Relaxed point defects in Ni5Pd3 (P4/mmm)

Each is one defect in a periodic cell, named by the atoms that it adds and removes. Nearby atoms may have rearranged, and its site needn't be the most stable one. Unless it was free, the lattice is the bulk crystal's, which may come from another functional.

One Ni vacancy (Ni59Pd36, net moment 52.8 μB), relaxed in r2SCAN:
95
Lattice="5.2659 -7.8989 0 5.2659 7.8989 0 -2.633 2.633 14.1634" pbc="T T T"
Ni 5.266 -5.289 0.028
Ni 2.613 -2.601 0.035
Ni 5.265 -2.62 0.008
Ni 7.921 -2.601 0.034
Ni 0 0 0.004
Ni 2.612 0 0.01
Ni 7.92 -0.001 0.01
Ni 2.613 2.602 0.033
Ni 5.265 2.619 0.006
Ni 7.921 2.601 0.033
Ni 5.266 5.289 0.028
Ni 3.95 -3.935 1.598
Ni 6.582 -3.935 1.597
Ni 1.279 -1.271 1.649
Ni 3.958 -1.296 1.597
Ni 6.577 -1.3 1.595
Ni 1.278 1.272 1.648
Ni 3.954 1.298 1.591
Ni 6.579 1.301 1.588
Ni 9.254 1.271 1.649
Ni 3.954 3.932 1.598
Ni 6.58 3.932 1.597
Ni 3.986 6.628 1.65
Ni 5.266 -5.244 3.148
Ni 2.628 -2.621 3.137
Ni 2.629 2.62 3.139
Ni 7.904 2.62 3.14
Ni 5.267 5.243 3.149
Ni 2.64 5.277 3.137
Ni 5.266 -2.614 3.155
Ni 2.656 0.002 3.167
Ni 5.269 0.005 3.177
Ni 7.873 0.002 3.168
Ni 5.266 2.61 3.158
Pd 1.298 -1.3 4.904
Pd 1.298 1.3 4.902
Pd 9.234 1.3 4.903
Pd 3.969 6.598 4.905
Pd 3.948 -3.956 4.962
Pd 3.943 -1.324 4.98
Pd 6.589 -1.324 4.978
Pd 3.943 1.323 4.978
Pd 6.588 1.322 4.976
Pd 1.319 3.943 4.961
Pd 3.947 3.957 4.963
Pd 6.586 3.957 4.962
Pd 0 0 7.043
Pd 2.628 -2.63 7.073
Pd 5.266 -2.64 7.08
Pd 2.624 0.002 7.063
Pd 5.266 0 7.08
Pd 7.908 0 7.062
Pd 0 2.623 7.057
Pd 2.627 2.631 7.072
Pd 5.266 2.639 7.079
Pd 7.904 2.63 7.071
Pd 2.638 5.267 7.074
Pd 5.266 5.275 7.059
Pd 3.949 -3.952 9.187
Pd 1.315 -1.313 9.182
Pd 3.947 -1.314 9.188
Pd 6.584 -1.319 9.187
Pd -1.315 1.317 9.183
Pd 1.315 1.319 9.186
Pd 3.947 1.321 9.192
Pd 6.583 1.318 9.187
Pd 1.318 3.944 9.19
Pd 3.948 3.946 9.191
Pd 6.583 3.949 9.186
Pd 3.95 6.581 9.183
Ni 2.632 -2.6 11.006
Ni 5.259 -2.611 11.001
Ni -0.008 -0.021 11
Ni 2.631 -0.018 11.011
Ni 5.272 -0.02 11.001
Ni -0.004 2.634 11.012
Ni 2.63 2.632 11.028
Ni 5.27 2.632 11.013
Ni 7.901 2.633 11.006
Ni 2.635 5.284 11.012
Ni 5.272 5.286 11.001
Ni 2.636 7.867 11.006
Ni 3.941 -3.94 12.561
Ni 1.303 -1.307 12.619
Ni 3.962 -1.307 12.621
Ni -1.324 1.308 12.563
Ni 1.3 1.305 12.567
Ni 3.962 1.305 12.567
Ni 6.592 1.306 12.56
Ni 1.301 3.962 12.566
Ni 3.965 3.959 12.566
Ni 6.59 3.958 12.559
Ni 1.304 6.575 12.618
Ni 3.963 6.573 12.62
Ni 2.634 2.633 14.146

One Pd vacancy (Ni60Pd35, net moment 53.6 μB), relaxed in r2SCAN:
95
Lattice="5.2659 -7.8989 0 5.2659 7.8989 0 -2.633 2.633 14.1634" pbc="T T T"
Ni 5.261 -5.264 0.002
Ni 2.637 -2.627 0.006
Ni 5.263 -2.632 0.007
Ni 7.904 -2.629 0.012
Ni 2.637 2.629 0.003
Ni 5.259 5.268 0.01
Ni 3.947 -3.955 1.612
Ni 6.585 -3.951 1.598
Ni 1.32 -1.313 1.591
Ni 3.958 -1.301 1.608
Ni 6.577 -1.313 1.589
Ni 1.318 1.313 1.573
Ni 3.958 1.309 1.591
Ni 6.577 1.317 1.57
Ni 9.213 1.312 1.591
Ni 3.947 3.935 1.614
Ni 6.585 3.946 1.596
Ni 3.943 6.598 1.609
Ni 5.27 -5.279 3.161
Ni 2.639 -2.629 3.157
Ni 5.265 -2.63 3.165
Ni 0.004 0.008 3.164
Ni 2.632 0.009 3.169
Ni 5.277 0.01 3.184
Ni 7.884 0.011 3.17
Ni 2.633 2.618 3.167
Ni 5.271 2.621 3.175
Ni 7.892 2.62 3.168
Ni 2.631 5.269 3.159
Ni 5.264 5.27 3.151
Pd 3.951 -3.959 4.989
Pd 1.309 -1.31 4.966
Pd 3.944 -1.322 5
Pd 6.587 -1.321 4.986
Pd 1.309 1.306 4.967
Pd 3.943 1.319 4.998
Pd 6.587 1.319 4.987
Pd 9.223 1.306 4.982
Pd 1.315 3.94 4.974
Pd 3.951 3.963 4.99
Pd 6.582 3.962 4.974
Pd 3.957 6.591 4.981
Pd 5.266 -2.68 7.083
Pd 2.625 -2.629 7.082
Pd 2.515 0 7.08
Pd 5.266 0 7.082
Pd 8.017 0 7.084
Pd 0 2.488 7.082
Pd 2.626 2.629 7.082
Pd 7.907 2.629 7.081
Pd 5.266 2.68 7.081
Pd 2.64 5.27 7.082
Pd 5.266 5.411 7.082
Pd 3.95 -3.962 9.189
Pd 1.309 -1.306 9.182
Pd 3.945 -1.319 9.177
Pd 6.589 -1.319 9.165
Pd -1.309 1.31 9.198
Pd 1.309 1.308 9.183
Pd 3.944 1.321 9.177
Pd 6.588 1.322 9.164
Pd 1.315 3.935 9.174
Pd 3.951 3.959 9.189
Pd 6.581 3.959 9.174
Pd 3.957 6.593 9.196
Ni 2.64 -2.62 10.996
Ni 5.26 -2.621 10.989
Ni -0.004 -0.008 10.999
Ni 2.647 -0.011 10.993
Ni 5.255 -0.01 10.979
Ni 0.002 2.629 11.013
Ni 2.635 2.63 11.005
Ni 5.267 2.63 10.998
Ni 7.893 2.629 11.007
Ni 2.633 5.281 10.997
Ni 5.262 5.279 11.002
Ni 2.634 7.89 10.994
Ni 1.319 3.964 12.549
Ni 3.947 -3.946 12.567
Ni 1.318 -1.312 12.573
Ni 3.955 -1.317 12.594
Ni -1.32 1.313 12.573
Ni 1.323 1.301 12.555
Ni 3.955 1.313 12.574
Ni 6.574 1.301 12.555
Ni 3.947 3.951 12.565
Ni 6.585 3.955 12.551
Ni 1.308 6.59 12.573
Ni 3.948 6.586 12.591
Ni 0.007 2.631 14.154
Ni 2.628 2.629 14.152
Ni 5.269 2.632 14.157
Ni 7.895 2.627 14.157
Ni 2.629 5.27 14.161
Ni 5.271 5.264 14.161
